Relaxed structures from a DFT study of interstitial H in amorphous InGaZnO4

They can include metastable forms and reference structures, such as a clean host or a free molecule. Learned potentials proposed many of the starting structures, and made any amorphous part.

A periodic cell (Ga24HIn24O96Zn24, charge -1), relaxed in r2SCAN:
169
Lattice="12.855 0 0 0 12.855 0 0 0 12.855" pbc="T T T"
O 6.538 10.107 0.012
O 5.444 7.533 0.16
O 8.243 7.468 0.421
O 0.842 7.669 0.432
In 2.841 7.913 0.445
O 11.279 8.748 0.37
O 3.121 9.959 0.471
O 0.816 4.102 0.786
Zn 4.796 10.828 0.949
In 7.946 11.523 0.992
O 0.338 10.733 1.083
Zn 11.28 10.652 1.133
Ga 5.924 0.788 1.197
Ga 10.254 0.982 1.338
Zn 8.063 3.422 1.251
In 5.104 5.798 1.328
O 11.128 6.143 1.305
Ga 6.671 8.55 1.315
Zn 0.694 0.567 1.381
In 11.714 4.223 1.4
Zn 2.391 3.221 1.489
O 9.997 2.821 1.701
O 11.734 0.029 1.811
O 4.413 1.725 1.787
Zn 9.391 6.712 1.84
Zn 12.302 7.585 1.763
O 6.627 4.57 1.897
O 2.269 12.282 2.027
O 8.023 9.699 2.123
O 6.175 12.052 2.111
O 7.071 1.962 2.222
O 3.493 6.963 2.16
O 5.333 9.526 2.355
O 9.084 12.817 2.364
O 3.718 4.328 2.535
O 1.513 1.921 2.661
O 6.304 7.112 2.785
In 1.386 10.602 2.869
O 10.637 10.499 3.046
In 5.481 3.123 3.064
O 8.885 5.285 3.189
O 0.311 8.575 3.233
In 3.295 0.697 3.315
O 10.001 7.821 3.397
O 11.809 3.994 3.516
Ga 3.065 5.703 3.513
Ga 9.172 9.447 3.515
Zn 4.67 8.213 3.603
Zn 8.011 0.969 3.669
Ga 7.136 5.706 3.686
Zn 11.085 12.308 3.659
Zn 10.251 2.904 3.831
O 1.292 6.047 3.82
In 6.264 10.854 3.834
O 2.742 9.409 3.909
Zn 11.824 9.474 4.245
Ga 1.704 7.894 4.338
O 11.367 1.26 4.393
O 0.036 11.281 4.47
O 4.41 12.047 4.459
In 0.551 1.694 4.554
O 4.45 2.062 4.587
O 6.027 4.535 4.581
Ga 0.089 4.898 4.627
H 1.99 0.523 4.819
O 8.698 2.414 4.782
In 9.893 6.244 4.783
O 3.571 6.981 4.798
O 8.107 9.968 4.919
O 7.063 12.613 4.911
O 5.401 9.411 5.182
O 7.823 6.738 5.331
Zn 3.674 10.468 5.292
O 1.073 3.53 5.38
O 11.834 6.019 5.562
In 5.345 0.585 5.832
O 10.933 8.91 5.83
Zn 4.961 3.667 5.948
O 10.155 11.942 5.944
O 1.223 8.114 6.096
In 7.078 8.589 6.21
Ga 0.549 11.736 6.205
Zn 10.953 0.842 6.328
Zn 8.222 11.924 6.288
O 3.505 4.745 6.529
O 9.482 4.969 6.487
O 2.207 11.015 6.505
O 0.129 0.645 6.566
Zn 12.28 7.711 6.616
In 8.608 2.889 6.794
Ga 10.689 10.424 6.835
In 3.965 6.774 6.922
O 5.749 2.304 7.019
Ga 1.976 3.852 7.018
Ga 7.853 5.819 7.087
Ga 1.997 9.343 7.226
O 10.72 2.489 7.293
O 6.031 6.876 7.282
O 8.351 0.806 7.413
Zn 11.353 5.18 7.469
O 3.846 9.006 7.454
O 7.142 10.365 7.541
O 12.384 10.796 7.475
O 0.584 4.793 7.742
O 4.698 12.64 7.659
O 2.53 2.291 7.855
O 8.386 7.362 8.039
O 7.542 4.244 8.117
Zn 0.982 1.23 8.231
O 11.662 7.008 8.246
In 5.113 10.698 8.238
O 9.771 9.986 8.341
In 4.505 1.813 8.624
O 2.863 6.732 8.688
O 1.24 9.04 8.828
Ga 11.131 2.719 9.069
Zn 6.782 7.296 9.147
In 10.072 7.977 9.143
Ga 8.378 0.953 9.213
Ga 8.198 10.566 9.208
O 11.121 4.528 9.336
O 1.028 12.451 9.342
In 1.056 5.985 9.357
In 12.672 10.425 9.593
O 12.683 1.978 9.791
In 3.113 8.557 9.781
O 6.772 1.605 9.886
O 9.555 2.198 9.876
O 4.751 3.507 9.91
O 3.812 10.494 9.87
O 6.455 11.156 9.932
Zn 2.78 12.014 9.863
O 8.902 12.191 9.983
In 6.833 3.805 10.114
O 5.37 8.185 10.105
O 4.021 0.662 10.362
O 8.252 9.095 10.417
O 1.859 4.368 10.55
O 6.647 5.909 10.597
O 11.299 9.024 10.552
O 11.753 11.951 10.828
Ga 0.208 0.381 10.922
Ga 11.152 5.503 10.913
O 12.678 6.553 10.944
O 9.73 6.674 10.974
Zn 6.301 9.525 11.117
In 6.013 12.831 11.07
Ga 3.529 3.946 11.21
O 0.965 9.68 11.307
Ga 5.026 6.724 11.361
O 3.194 7.261 11.38
Ga 10.065 12.271 11.43
Zn 9.683 2.796 11.743
In 0.546 3.295 11.735
O 1.927 12.394 11.814
Zn 8.131 5.966 11.942
Ga 12.632 8.279 11.867
O 11.298 3.988 12.022
Ga 3.276 0.792 12.149
O 8.109 3.948 12.051
In 9.56 8.777 12.077
O 4.527 5.079 12.255
O 10.017 0.984 12.373
O 2.889 2.564 12.366
O 0.209 1.383 12.465
O 7.223 0.394 12.705
Ga 1.622 10.752 12.65
O 9.662 10.954 12.692
O 4.665 12.643 12.784

A periodic cell (Ga24HIn24O96Zn24, charge -1), relaxed in HSE06:
169
Lattice="12.855 0 0 0 12.855 0 0 0 12.855" pbc="T T T"
O 6.527 10.105 0.008
O 5.471 7.518 0.164
O 11.279 8.741 0.349
O 8.259 7.443 0.393
O 0.834 7.647 0.396
In 2.819 7.903 0.43
O 3.111 9.938 0.488
O 0.789 4.078 0.791
Zn 4.806 10.799 0.941
In 7.954 11.503 0.992
Zn 11.276 10.636 1.123
O 0.337 10.72 1.106
Ga 5.942 0.764 1.221
Zn 8.04 3.416 1.229
Ga 10.241 0.98 1.317
In 5.112 5.805 1.332
O 11.128 6.145 1.328
Ga 6.685 8.547 1.302
Zn 0.693 0.574 1.39
In 11.696 4.234 1.393
Zn 2.376 3.229 1.504
O 10.003 2.821 1.68
Zn 12.317 7.586 1.745
O 11.729 0.042 1.785
O 4.434 1.696 1.806
Zn 9.395 6.731 1.848
O 6.607 4.561 1.901
O 8.097 9.645 2.026
O 3.49 6.962 2.133
O 6.215 12.037 2.135
O 2.252 12.277 2.056
O 7.067 1.967 2.228
O 5.379 9.533 2.369
O 9.082 12.824 2.352
O 3.712 4.335 2.541
O 1.525 1.917 2.675
O 6.293 7.1 2.788
In 1.375 10.602 2.884
O 10.624 10.507 3.039
In 5.471 3.12 3.059
O 8.87 5.31 3.196
O 0.31 8.568 3.236
In 3.299 0.695 3.31
O 10 7.831 3.419
O 11.809 4.005 3.497
Ga 3.055 5.721 3.492
Ga 9.155 9.449 3.49
Zn 4.672 8.222 3.595
Zn 11.126 12.312 3.622
Zn 8.005 0.969 3.668
Ga 7.125 5.702 3.692
Zn 10.287 2.87 3.813
O 1.29 6.049 3.826
O 2.729 9.407 3.901
In 6.237 10.876 3.869
Zn 11.802 9.466 4.221
Ga 1.696 7.898 4.348
O 11.423 1.25 4.383
O 0.032 11.278 4.471
O 4.397 12.058 4.468
In 0.591 1.693 4.574
O 4.448 2.059 4.578
O 6.042 4.509 4.581
Ga 0.074 4.904 4.614
H 2.01 0.527 4.84
O 8.752 2.381 4.795
In 9.879 6.247 4.781
O 3.56 6.986 4.785
O 8.05 9.956 4.856
O 7.032 12.64 4.937
O 5.379 9.417 5.188
O 7.817 6.749 5.34
Zn 3.654 10.471 5.284
O 1.033 3.539 5.403
O 11.82 6.021 5.548
In 5.306 0.598 5.848
O 10.933 8.946 5.824
Zn 4.948 3.67 5.942
O 10.14 11.958 5.989
O 1.216 8.117 6.105
In 7.059 8.6 6.197
Ga 0.538 11.714 6.209
Zn 10.988 0.845 6.309
Zn 8.225 12.037 6.309
O 3.49 4.756 6.519
O 9.477 4.977 6.478
O 2.19 10.995 6.496
O 0.147 0.624 6.569
Zn 12.26 7.726 6.606
In 8.666 2.915 6.786
Ga 10.683 10.434 6.849
In 3.958 6.776 6.903
O 5.655 2.297 7.049
Ga 1.965 3.871 7.017
Ga 7.858 5.825 7.082
Ga 2 9.335 7.238
O 10.74 2.479 7.289
O 6.009 6.88 7.253
O 8.321 0.871 7.433
Zn 11.368 5.22 7.477
O 3.845 9.004 7.463
O 12.377 10.794 7.495
O 7.116 10.347 7.551
O 4.669 12.631 7.658
O 0.614 4.839 7.773
O 2.5 2.314 7.867
O 7.538 4.237 8.093
O 8.35 7.357 8.053
Zn 0.98 1.212 8.236
O 11.572 7.048 8.21
In 5.117 10.711 8.242
O 9.741 9.986 8.331
In 4.443 1.808 8.64
O 2.9 6.731 8.69
O 1.274 9.063 8.853
Ga 11.145 2.718 9.06
Zn 6.727 7.255 9.117
In 10.029 7.998 9.144
Ga 8.384 0.974 9.229
Ga 8.191 10.577 9.206
O 11.13 4.522 9.314
In 1.154 5.941 9.413
O 1.053 12.45 9.364
In 12.677 10.417 9.603
O 12.682 1.973 9.79
In 3.155 8.552 9.762
O 6.797 1.615 9.932
O 9.575 2.208 9.866
O 4.746 3.477 9.938
O 3.837 10.481 9.87
O 6.461 11.181 9.935
Zn 2.793 11.992 9.912
O 8.912 12.203 9.965
In 6.821 3.795 10.085
O 5.381 8.174 10.123
O 4.034 0.656 10.384
O 8.269 9.123 10.432
O 11.297 9.022 10.537
O 1.88 4.334 10.602
O 6.628 5.879 10.584
O 11.752 11.958 10.806
Ga 0.211 0.376 10.912
Ga 11.169 5.515 10.867
O 12.696 6.558 10.895
O 9.743 6.672 10.952
Zn 6.319 9.534 11.103
In 6.025 12.842 11.085
Ga 3.552 3.913 11.258
O 0.94 9.699 11.325
Ga 5.033 6.721 11.374
O 3.206 7.275 11.375
Ga 10.067 12.271 11.416
Zn 9.694 2.808 11.729
In 0.53 3.287 11.748
Ga 12.624 8.28 11.842
O 1.948 12.377 11.839
Zn 8.142 5.955 11.906
O 8.109 3.94 12.042
O 11.311 4.01 11.998
In 9.557 8.774 12.082
Ga 3.29 0.775 12.174
O 4.516 5.091 12.272
O 10.02 0.986 12.354
O 0.245 1.374 12.447
O 2.922 2.544 12.408
O 7.226 0.368 12.722
Ga 1.617 10.744 12.673
O 9.667 10.96 12.678
O 4.684 12.632 12.797

A periodic cell (Ga24HIn24O96Zn24, charge -1), relaxed in r2SCAN:
169
Lattice="12.855 0 0 0 12.855 0 0 0 12.855" pbc="T T T"
O 5.476 7.495 0.161
O 11.316 8.679 0.346
O 0.864 7.709 0.391
O 8.29 7.455 0.451
In 2.864 7.921 0.468
O 2.944 10.033 0.656
Zn 4.862 10.786 0.819
In 8.004 11.525 0.926
O 0.815 3.992 0.98
O 0.269 11.12 0.98
Ga 5.958 0.738 1.105
Zn 8.025 3.378 1.149
Zn 11.328 10.481 1.149
In 5.151 5.743 1.322
Ga 6.705 8.512 1.271
Zn 0.566 0.435 1.394
O 2.466 12.716 1.359
Ga 10.299 1.047 1.49
In 11.684 4.154 1.465
O 11.161 6.088 1.458
O 9.913 2.882 1.737
Zn 2.383 3.107 1.655
Zn 12.367 7.512 1.742
O 4.475 1.672 1.772
Zn 9.4 6.651 1.885
O 6.675 4.537 1.955
O 7.094 1.906 2.122
O 3.519 6.861 2.1
O 6.24 12.026 2.056
O 5.296 9.457 2.237
O 7.968 9.732 2.152
O 11.807 0.563 2.398
O 9.117 12.787 2.424
O 3.759 4.244 2.579
In 1.844 10.652 2.57
O 6.357 7.056 2.812
O 1.555 1.814 2.952
O 10.613 10.53 3
In 5.539 3.038 3.064
O 0.317 8.619 3.143
In 3.251 0.607 3.219
O 8.948 5.202 3.31
O 9.97 7.803 3.404
Ga 3.074 5.65 3.493
Ga 9.183 9.432 3.475
Zn 7.918 0.903 3.641
O 11.813 3.838 3.601
Zn 4.692 8.109 3.56
Ga 7.154 5.62 3.733
O 1.288 6.05 3.718
In 6.261 10.759 3.701
O 2.874 9.16 3.785
Zn 9.932 3.124 3.893
Zn 10.722 12.406 3.873
H 0.329 11.649 3.959
Zn 11.859 9.507 4.149
Ga 1.637 7.874 4.249
O 4.328 11.985 4.317
In 0.066 1.894 4.42
O 4.393 1.986 4.555
Ga 0.079 4.946 4.593
O 10.899 1.434 4.727
O 8.299 2.493 4.694
O 6.091 4.395 4.656
O 12.522 11.425 4.658
O 3.697 6.808 4.788
In 9.91 6.295 4.858
O 8.092 9.846 4.898
O 7.005 12.521 4.904
O 5.406 9.397 5.093
Zn 3.642 10.362 5.153
O 1.019 3.587 5.368
O 7.827 6.671 5.373
O 11.869 6.084 5.522
In 5.235 0.463 5.75
Zn 4.724 3.598 5.811
O 11.051 8.985 5.798
O 9.977 11.919 5.909
O 0.909 0.72 5.99
O 1.282 8.006 6.049
Zn 8.105 11.487 6.113
In 6.983 8.503 6.194
O 2.162 10.876 6.312
Ga 0.618 11.833 6.255
O 9.565 4.923 6.516
Zn 10.452 0.962 6.554
In 7.756 2.87 6.618
O 3.463 4.698 6.637
Zn 12.328 7.732 6.633
Ga 10.715 10.48 6.796
O 5.71 2.267 6.92
In 3.945 6.736 6.91
Ga 1.875 3.84 7.008
Ga 7.994 5.805 7.131
Ga 2.04 9.273 7.159
O 5.989 6.908 7.275
O 8.677 1.163 7.434
O 3.877 8.998 7.404
Zn 11.368 5.217 7.522
O 7.127 10.329 7.496
O 12.319 11.063 7.484
O 11.759 1.864 7.636
O 4.65 12.616 7.584
O 0.569 4.832 7.828
O 2.46 2.326 7.88
Zn 0.805 1.265 7.952
O 7.409 4.315 8.106
O 8.367 7.362 8.071
O 11.546 7.054 8.186
In 5.099 10.689 8.216
O 9.766 10.022 8.283
In 4.394 1.861 8.566
O 2.886 6.794 8.711
O 1.203 9.1 8.735
Zn 6.711 7.269 9.103
In 10.05 8.041 9.145
Ga 11.426 2.688 9.209
Ga 8.235 10.627 9.192
O 1.046 12.544 9.185
Ga 8.603 1.066 9.251
O 11.099 4.487 9.345
In 1.23 5.867 9.484
In 12.709 10.522 9.541
O 6.974 1.694 9.848
In 3.06 8.624 9.793
O 3.768 10.547 9.815
Zn 2.846 12.193 9.764
O 4.769 3.492 9.917
O 6.492 11.184 9.872
O 9.897 2.07 10.025
O 8.98 12.233 9.976
O 0.114 2.154 10.084
O 5.366 8.204 10.111
In 6.822 3.829 10.151
O 4.141 0.708 10.261
O 8.313 9.141 10.397
O 11.338 9.073 10.531
O 6.674 5.929 10.603
O 1.959 4.397 10.771
O 11.834 12.019 10.806
Ga 0.331 0.442 10.887
Ga 11.187 5.482 10.902
O 12.703 6.55 10.898
In 6.024 0.071 10.955
O 9.779 6.687 10.992
Zn 6.353 9.547 11.048
O 1.027 9.641 11.238
Ga 3.61 3.809 11.315
Ga 5.032 6.726 11.356
O 3.215 7.31 11.397
Ga 10.156 12.314 11.448
O 1.975 12.379 11.616
Zn 9.79 2.78 11.823
Ga 12.656 8.262 11.791
In 0.639 3.227 11.9
Zn 8.176 5.975 11.923
O 8.159 3.943 12.03
O 11.35 4.026 12.091
In 9.591 8.776 12.058
O 4.612 5.044 12.251
O 10.078 0.948 12.532
O 2.901 2.479 12.473
Ga 1.537 10.823 12.526
O 7.267 0.368 12.619
Ga 3.147 0.637 12.644
O 0.196 1.288 12.559
O 9.736 10.943 12.685
O 4.745 12.557 12.688
O 6.606 10.058 12.82

A periodic cell (Ga24HIn24O96Zn24, charge -1), relaxed in HSE06:
169
Lattice="12.855 0 0 0 12.855 0 0 0 12.855" pbc="T T T"
O 5.532 7.473 0.163
O 11.311 8.692 0.325
O 8.309 7.454 0.429
O 0.847 7.695 0.379
In 2.829 7.924 0.477
O 2.938 10.029 0.665
Zn 4.857 10.779 0.812
In 7.991 11.519 0.914
O 0.791 3.973 0.978
O 0.264 11.118 0.972
Ga 5.949 0.726 1.111
Zn 11.318 10.494 1.143
Zn 8.01 3.377 1.151
In 5.169 5.751 1.317
Ga 6.714 8.519 1.259
Zn 0.535 0.416 1.379
O 2.446 12.751 1.351
Ga 10.263 1.043 1.47
In 11.672 4.152 1.465
O 11.133 6.071 1.475
O 9.911 2.881 1.736
Zn 2.354 3.129 1.693
Zn 12.328 7.511 1.708
O 4.469 1.661 1.778
Zn 9.377 6.656 1.898
O 6.651 4.524 1.962
O 7.071 1.905 2.129
O 3.535 6.85 2.069
O 7.994 9.718 2.087
O 6.236 12.014 2.055
O 5.317 9.454 2.249
O 11.765 0.53 2.348
O 9.088 12.794 2.412
O 3.75 4.248 2.6
In 1.842 10.686 2.587
O 6.378 7.039 2.818
O 1.549 1.816 2.992
O 10.581 10.54 2.996
In 5.514 3.036 3.051
O 0.224 8.589 3.15
In 3.236 0.608 3.203
O 8.934 5.208 3.326
O 9.929 7.815 3.417
Ga 3.128 5.688 3.509
Ga 9.15 9.441 3.453
Zn 7.897 0.901 3.642
O 11.836 3.844 3.595
Zn 4.702 8.102 3.564
In 6.218 10.777 3.708
Ga 7.146 5.607 3.758
O 1.347 6.053 3.766
O 2.848 9.062 3.761
Zn 9.971 3.099 3.901
Zn 10.737 12.421 3.85
H 0.325 11.634 3.988
Ga 1.533 7.89 4.235
Zn 11.812 9.538 4.151
O 4.302 11.996 4.296
In 0.109 1.901 4.482
O 4.384 1.979 4.549
Ga 0.089 4.956 4.585
O 10.959 1.423 4.728
O 8.364 2.446 4.733
O 6.147 4.321 4.671
O 12.505 11.437 4.673
In 9.914 6.302 4.845
O 3.9 6.718 4.802
O 8.029 9.846 4.853
O 6.967 12.529 4.913
O 5.365 9.432 5.097
Zn 3.573 10.358 5.068
O 1.003 3.606 5.402
O 7.829 6.666 5.407
O 11.886 6.132 5.458
In 5.192 0.454 5.742
Zn 4.714 3.601 5.795
O 11.049 9.016 5.814
O 9.951 11.919 5.927
O 0.932 0.697 6.017
O 1.298 7.993 6.053
Zn 8.082 11.466 6.091
In 6.931 8.497 6.161
O 2.141 10.838 6.288
Ga 0.614 11.815 6.264
Zn 10.435 0.978 6.547
O 9.64 4.971 6.514
In 7.695 2.835 6.601
Zn 12.319 7.744 6.611
O 3.47 4.691 6.664
Ga 10.712 10.5 6.816
O 5.672 2.249 6.927
In 3.96 6.724 6.916
Ga 1.877 3.857 7.029
Ga 8.073 5.796 7.144
Ga 2.056 9.255 7.165
O 5.98 6.958 7.284
O 8.671 1.19 7.445
O 3.88 8.989 7.442
Zn 11.395 5.246 7.539
O 7.113 10.303 7.486
O 12.317 11.069 7.506
O 11.762 1.86 7.637
O 4.63 12.595 7.559
O 0.587 4.859 7.848
O 2.449 2.338 7.892
Zn 0.806 1.254 7.968
O 7.426 4.302 8.067
O 8.39 7.313 8.131
O 11.558 7.083 8.18
In 5.107 10.694 8.201
O 9.746 10.012 8.277
In 4.367 1.866 8.566
O 2.898 6.785 8.715
O 1.248 9.128 8.757
Zn 6.71 7.244 9.099
In 10.063 8.046 9.145
Ga 11.438 2.692 9.204
Ga 8.24 10.63 9.194
O 1.064 12.535 9.2
Ga 8.616 1.078 9.256
O 11.12 4.488 9.351
In 1.252 5.871 9.502
In 12.73 10.523 9.553
In 3.118 8.615 9.768
O 3.811 10.536 9.817
Zn 2.864 12.169 9.787
O 6.999 1.706 9.874
O 4.772 3.475 9.93
O 6.507 11.207 9.855
O 9.91 2.083 10.014
O 8.993 12.242 9.962
O 0.118 2.153 10.086
In 6.821 3.825 10.131
O 5.388 8.188 10.126
O 4.17 0.695 10.231
O 8.323 9.163 10.412
O 11.341 9.081 10.516
O 6.67 5.898 10.597
O 1.96 4.401 10.787
O 11.837 12.027 10.795
Ga 0.339 0.438 10.882
Ga 11.206 5.489 10.897
O 12.713 6.564 10.882
In 6.029 0.078 10.955
O 9.802 6.691 10.988
Zn 6.362 9.565 11.03
Ga 3.614 3.817 11.323
O 1.006 9.663 11.256
Ga 5.043 6.734 11.371
O 3.24 7.359 11.415
Ga 10.161 12.315 11.44
O 1.989 12.38 11.622
Zn 9.798 2.794 11.808
Ga 12.654 8.276 11.777
In 0.644 3.221 11.901
Zn 8.188 5.974 11.899
O 8.161 3.94 12.03
O 11.364 4.036 12.089
In 9.592 8.775 12.055
O 4.599 5.063 12.253
O 10.064 0.952 12.514
O 0.213 1.288 12.542
O 2.909 2.488 12.47
Ga 1.54 10.832 12.537
O 7.251 0.353 12.625
Ga 3.142 0.653 12.655
O 9.727 10.953 12.675
O 4.74 12.578 12.684
O 6.578 10.069 12.81

A periodic cell (Ga24HIn24O96Zn24, charge -1), relaxed in r2SCAN:
169
Lattice="12.855 0 0 0 12.855 0 0 0 12.855" pbc="T T T"
O 5.524 7.491 0.174
O 0.901 7.794 0.42
O 11.319 8.692 0.365
O 8.316 7.457 0.469
In 2.898 8.084 0.525
O 3.035 10.182 0.519
Zn 4.923 10.783 0.79
In 7.999 11.555 0.937
O 0.847 3.941 0.975
O 2.543 0.046 1.135
Ga 5.912 0.762 1.128
O 0.305 11.158 1.087
H 2.818 11.968 1.121
Zn 7.999 3.372 1.164
Zn 11.331 10.496 1.16
In 5.136 5.753 1.334
Ga 6.717 8.507 1.293
Zn 0.565 0.502 1.354
Ga 10.27 1.053 1.491
In 11.713 4.152 1.462
O 11.222 6.098 1.522
Zn 2.467 3.036 1.596
O 9.904 2.896 1.732
Zn 12.423 7.534 1.771
O 4.439 1.684 1.866
Zn 9.444 6.657 1.887
O 6.654 4.535 1.978
O 6.188 12.018 2.038
O 3.513 6.914 2.101
O 7.068 1.907 2.151
O 5.287 9.444 2.23
O 7.946 9.75 2.151
O 11.804 0.581 2.358
O 9.098 12.787 2.397
O 3.752 4.28 2.572
O 6.338 7.052 2.835
O 1.544 1.761 2.868
O 10.593 10.526 2.994
In 1.401 10.8 3.045
In 5.515 3.038 3.112
O 0.306 8.665 3.196
In 3.217 0.538 3.288
O 8.955 5.226 3.315
Ga 3.006 5.677 3.444
O 9.969 7.833 3.408
Ga 9.153 9.453 3.469
Zn 7.954 0.905 3.648
O 11.819 3.816 3.596
Zn 4.653 8.134 3.553
Ga 7.153 5.613 3.732
O 1.227 6.081 3.682
In 6.229 10.775 3.711
O 2.783 9.291 3.821
Zn 9.941 3.119 3.88
Zn 10.921 12.341 3.872
Zn 11.751 9.426 4.212
Ga 1.663 7.892 4.291
In 0.068 1.887 4.359
O 4.397 11.965 4.404
O 12.651 11.231 4.505
O 4.354 1.984 4.611
Ga 0.07 4.943 4.586
O 10.905 1.391 4.69
O 8.319 2.506 4.7
O 6.099 4.394 4.691
O 3.551 6.876 4.771
In 9.906 6.331 4.869
O 8.07 9.862 4.896
O 7.024 12.549 4.916
O 5.402 9.35 5.076
Zn 3.669 10.349 5.222
O 1.04 3.58 5.326
O 7.824 6.67 5.388
O 11.866 6.081 5.522
In 5.258 0.481 5.797
Zn 4.711 3.605 5.842
O 0.824 0.681 5.932
O 10.932 8.884 5.852
O 10.014 11.896 5.916
O 1.252 8.055 6.081
Zn 8.132 11.502 6.097
Ga 0.573 11.764 6.089
In 6.983 8.501 6.192
O 2.188 10.939 6.364
Zn 10.447 0.956 6.52
O 9.578 4.94 6.526
In 7.748 2.879 6.614
O 3.448 4.731 6.632
Zn 12.318 7.719 6.655
Ga 10.714 10.444 6.799
In 3.904 6.774 6.911
O 5.706 2.286 6.956
Ga 1.871 3.84 6.983
Ga 8.007 5.805 7.137
Ga 2.007 9.331 7.188
O 5.955 6.925 7.268
O 8.666 1.158 7.418
O 3.855 9.019 7.38
O 12.359 10.969 7.423
Zn 11.363 5.215 7.515
O 7.132 10.339 7.495
O 11.728 1.887 7.613
O 4.658 12.656 7.66
O 2.44 2.309 7.841
O 0.561 4.846 7.78
Zn 0.768 1.236 7.857
O 7.417 4.321 8.113
O 8.353 7.368 8.076
O 11.583 7.042 8.238
In 5.11 10.69 8.214
O 9.783 10.036 8.316
In 4.358 1.857 8.592
O 2.873 6.8 8.738
O 1.207 9.106 8.777
Zn 6.68 7.252 9.09
O 0.986 12.566 9.13
Ga 8.584 1.08 9.235
Ga 11.405 2.699 9.194
In 10.042 8.032 9.15
Ga 8.235 10.632 9.195
O 11.13 4.505 9.355
In 1.154 5.912 9.439
In 12.661 10.514 9.525
Zn 2.765 12.134 9.651
O 6.937 1.686 9.835
In 3.059 8.628 9.817
O 3.76 10.557 9.786
O 4.754 3.489 9.91
O 6.485 11.186 9.877
O 9.851 2.123 10.003
O 8.949 12.255 9.986
O 0.088 2.174 10.069
O 5.36 8.217 10.106
In 6.811 3.837 10.154
O 4.048 0.697 10.334
O 8.31 9.15 10.403
O 11.309 9.064 10.544
O 6.659 5.937 10.604
O 1.923 4.441 10.726
Ga 0.296 0.451 10.838
O 11.8 12.028 10.778
Ga 11.177 5.495 10.915
O 12.697 6.557 10.944
In 6.062 0.067 10.965
O 9.763 6.687 10.997
Zn 6.368 9.538 11.049
Ga 3.58 3.893 11.276
O 0.952 9.674 11.255
Ga 5.025 6.76 11.376
O 3.23 7.391 11.465
O 1.911 12.338 11.538
Ga 10.136 12.326 11.452
Zn 9.774 2.795 11.824
Ga 12.648 8.269 11.817
In 0.631 3.249 11.872
Zn 8.157 5.986 11.934
O 8.134 3.947 12.036
O 11.338 4.04 12.105
In 9.591 8.792 12.066
Ga 3.222 0.689 12.217
O 4.597 5.078 12.244
O 2.934 2.516 12.406
O 10.087 0.968 12.521
O 0.21 1.298 12.511
O 7.269 0.407 12.648
Ga 1.489 10.817 12.551
O 9.739 10.958 12.693
O 4.769 12.611 12.665
O 6.637 10.064 12.812
